Relaxed surfaces of ScHfCo6B4 (Pmmm)

Miller indices refer to the conventional cell with roughly a = 4.8 Å, b = 8.4 Å, c = 3.0 Å. A slab's termination, or an adsorbate's site, needn't be the most stable one. Unless it was free, the lattice is the bulk crystal's, which may come from another functional.

A (010) slab (8 B, 12 Co, 2 Hf and 2 Sc atoms), relaxed in RPBE with the first 10 atoms held:
24
Lattice="4.8891 0 0 0 6.0662 0 0 0 22.061" pbc="T T F"
Co 1.231 1.517 9.638
Co 3.658 1.517 9.638
Co 1.231 4.55 9.638
Co 3.658 4.55 9.638
B 0 0 10.317
B 0 3.033 10.317
Hf 2.445 0 11.733
Co 0 1.517 11.733
Hf 2.445 3.033 11.733
Co 0 4.55 11.733
Co 2.445 1.517 7.46
Co 2.445 4.55 7.46
Sc 0.002 0 7.726
Sc 4.887 3.033 7.726
B 2.443 0 8.747
B 2.446 3.033 8.747
B 4.531 0 13.553
B 0.359 3.033 13.553
Co 1.255 1.252 13.818
Co 3.635 1.781 13.818
Co 3.635 4.286 13.818
Co 1.255 4.814 13.818
B 2.829 0 14.157
B 2.06 3.033 14.157

A (010) slab (8 B, 12 Co, 2 Hf and 2 Sc atoms), relaxed in RPBE with the first 12 atoms held:
24
Lattice="4.8891 0 0 0 6.0662 0 0 0 22.061" pbc="T T F"
Co 2.445 1.517 6.21
Co 2.445 4.55 6.21
Sc 0.002 0 6.476
Sc 4.887 3.033 6.476
B 2.443 0 7.497
B 2.446 3.033 7.497
Co 1.231 1.517 8.388
Co 3.658 1.517 8.388
Co 1.231 4.55 8.388
Co 3.658 4.55 8.388
B 0 0 9.067
B 0 3.033 9.067
Hf 2.461 0 10.357
Hf 2.429 3.033 10.357
Co 0 1.517 10.494
Co 0 4.55 10.494
B 4.529 0 12.273
B 0.361 3.033 12.273
Co 1.258 1.249 12.529
Co 3.631 1.784 12.529
Co 3.631 4.283 12.529
Co 1.258 4.817 12.529
B 2.826 0 12.837
B 2.063 3.033 12.837

A (010) slab (8 B, 12 Co, 2 Hf and 2 Sc atoms), relaxed in RPBE with the first 12 atoms held:
24
Lattice="4.8891 0 0 0 6.0662 0 0 0 22.061" pbc="T T F"
B 2.829 0 6.654
B 2.06 3.033 6.654
Co 1.255 1.252 6.993
Co 3.635 1.781 6.993
Co 3.635 4.286 6.993
Co 1.255 4.814 6.993
B 4.531 0 7.258
B 0.359 3.033 7.258
Hf 2.445 0 9.078
Co 0 1.517 9.078
Hf 2.445 3.033 9.078
Co 0 4.55 9.078
B 0.007 0 10.413
B 4.882 3.033 10.413
Co 1.236 1.521 11.171
Co 3.653 1.512 11.171
Co 1.236 4.546 11.171
Co 3.653 4.554 11.171
B 2.44 0 12.049
B 2.449 3.033 12.049
Sc 0.003 0 13.058
Sc 4.886 3.033 13.058
Co 2.445 1.517 13.342
Co 2.445 4.55 13.342

A (010) slab with N added as an adsorbate (16 B, 24 Co, 4 Hf, 1 N and 4 Sc atoms), relaxed in RPBE with the first 24 atoms held:
49
Lattice="4.8891 6.0662 0 -4.8891 6.0662 0 0 0 22.061" pbc="T T F"
B 2.06 3.033 6.654
B -2.06 6.066 6.654
B 2.829 6.066 6.654
B 2.06 9.099 6.654
Co -1.255 1.781 6.993
Co -1.255 4.286 6.993
Co -3.635 4.814 6.993
Co 1.255 4.814 6.993
Co -3.635 7.319 6.993
Co 1.255 7.319 6.993
Co -1.255 7.847 6.993
Co -1.255 10.352 6.993
B 0.359 3.033 7.258
B -0.359 6.066 7.258
B 4.531 6.066 7.258
B 0.359 9.099 7.258
Co 0 1.517 9.078
Hf -2.445 3.033 9.078
Hf 2.445 3.033 9.078
Co 0 4.55 9.078
Hf -2.445 6.066 9.078
Hf 2.445 6.066 9.078
Co 0 7.583 9.078
Co 0 10.616 9.078
B -0.022 3.044 10.393
B -4.87 6.066 10.422
B 0.007 6.066 10.437
B -0.022 9.088 10.393
Co -1.235 1.545 11.169
Co 1.225 1.601 11.193
Co -1.245 4.529 11.177
Co 1.229 4.522 11.177
Co -1.245 7.603 11.177
Co 1.229 7.61 11.177
Co 1.225 10.531 11.193
Co -1.235 10.587 11.169
B -2.509 6.066 11.739
B 2.438 6.066 11.992
B -2.437 3.033 12.124
B -2.437 9.099 12.124
Sc 4.813 6.066 13.019
Sc 0.006 3.035 13.071
Sc 0.006 9.098 13.071
Sc 0.081 6.066 13.152
Co 2.45 4.614 13.336
Co -2.414 4.778 13.334
Co -2.414 7.354 13.334
Co 2.45 7.519 13.336
N -1.869 6.066 14.375

A (010) slab with N added as an adsorbate (16 B, 24 Co, 4 Hf, 1 N and 4 Sc atoms), relaxed in RPBE with the first 24 atoms held:
49
Lattice="4.8891 6.0662 0 -4.8891 6.0662 0 0 0 22.061" pbc="T T F"
B 2.06 3.033 6.654
B -2.06 6.066 6.654
B 2.829 6.066 6.654
B 2.06 9.099 6.654
Co -1.255 1.781 6.993
Co -1.255 4.286 6.993
Co -3.635 4.814 6.993
Co 1.255 4.814 6.993
Co -3.635 7.319 6.993
Co 1.255 7.319 6.993
Co -1.255 7.847 6.993
Co -1.255 10.352 6.993
B 0.359 3.033 7.258
B -0.359 6.066 7.258
B 4.531 6.066 7.258
B 0.359 9.099 7.258
Co 0 1.517 9.078
Hf -2.445 3.033 9.078
Hf 2.445 3.033 9.078
Co 0 4.55 9.078
Hf -2.445 6.066 9.078
Hf 2.445 6.066 9.078
Co 0 7.583 9.078
Co 0 10.616 9.078
B -0.014 3.025 10.408
B -4.883 6.061 10.425
B -0.007 6.074 10.409
B -0.002 9.104 10.424
Co 3.639 4.551 11.148
Co -3.65 4.546 11.18
Co -1.234 4.549 11.156
Co 1.213 4.548 11.171
Co -3.649 7.573 11.162
Co -1.235 7.61 11.167
Co 1.239 7.596 11.162
Co 3.655 7.555 11.169
B -2.441 3.034 12.047
B 2.411 3.038 12.02
B -2.444 6.066 12.039
B 2.407 6.061 12.016
Sc 0.004 3.041 13.044
Sc 0.008 6.058 13.043
Sc -4.848 6.05 13.183
Sc 0.037 9.113 13.185
Co -2.333 4.555 13.338
Co 2.519 4.551 13.327
Co -2.427 7.557 13.321
Co 2.461 7.602 13.321
N -0.91 10.616 14.257
